Relaxed crystal structures

RbMgP (P4/nmm), relaxed in HSE06:
{"group": "P4/nmm", "origin": 2, "cell": {"a": 4.495, "c": 7.959}, "sites": [["Rb", "2c", 0.25, 0.25, 0.6442], ["Mg", "2a", 0.75, 0.25, 0], ["P", "2c", 0.25, 0.25, 0.174]]}

NaMgP (P4/nmm), relaxed in HSE06:
{"group": "P4/nmm", "origin": 2, "cell": {"a": 4.302, "c": 6.898}, "sites": [["Na", "2c", 0.25, 0.25, 0.6294], ["Mg", "2a", 0.75, 0.25, 0], ["P", "2c", 0.25, 0.25, 0.2102]]}

K2Mg2AsP (P4mm), relaxed in HSE06:
{"group": "P4mm", "cell": {"a": 4.5, "c": 7.686}, "sites": [["K", "1a", 0, 0, 0.633], ["K", "1b", 0.5, 0.5, 0.3482], ["Mg", "2c", 0.5, 0, -0.0037], ["P", "1a", 0, 0, 0.1773], ["As", "1b", 0.5, 0.5, 0.8018]]}

K2Mg2AsP (Pmma), relaxed in HSE06:
{"group": "Pmma", "cell": {"a": 6.363, "b": 6.363, "c": 7.693}, "sites": [["K", "2e", 0.25, 0, 0.6383], ["K", "2f", 0.25, 0.5, 0.3535], ["Mg", "4g", 0, 0.2451, 0], ["P", "2e", 0.25, 0, 0.1816], ["As", "2f", 0.25, 0.5, 0.8066]]}

BaMg2P2 (Pnma), relaxed in HSE06:
{"group": "Pnma", "cell": {"a": 10.325, "b": 4.276, "c": 10.965}, "sites": [["Ba", "4c", 0.2535, 0.25, 0.3219], ["Mg", "4c", 0.0454, 0.25, 0.6053], ["Mg", "4c", 0.0939, 0.25, 0.0518], ["P", "4c", 0.4875, 0.25, 0.6637], ["P", "4c", 0.3404, 0.25, 0.0322]]}

K2Mg2AsP (Pmna), relaxed in HSE06:
{"group": "Pmna", "cell": {"a": 6.362, "b": 7.699, "c": 12.716}, "sites": [["K", "4h", 0, 0.6376, 0.1226], ["K", "4h", 0, 0.3523, 0.3723], ["Mg", "4e", 0.2449, 0, 0], ["Mg", "4g", 0.25, -0.0013, 0.25], ["P", "4h", 0, 0.1797, 0.1263], ["As", "4h", 0, 0.8046, 0.3763]]}

K4Mg3ZnP4 (P-42m), relaxed in HSE06:
{"group": "P-42m", "cell": {"a": 6.198, "c": 7.61}, "sites": [["K", "4n", 0.2469, 0.2469, 0.6444], ["Zn", "1a", 0, 0, 0], ["Mg", "1d", 0.5, 0.5, 0], ["Mg", "2e", 0.5, 0, 0], ["P", "4n", 0.2457, 0.2457, 0.1845]]}
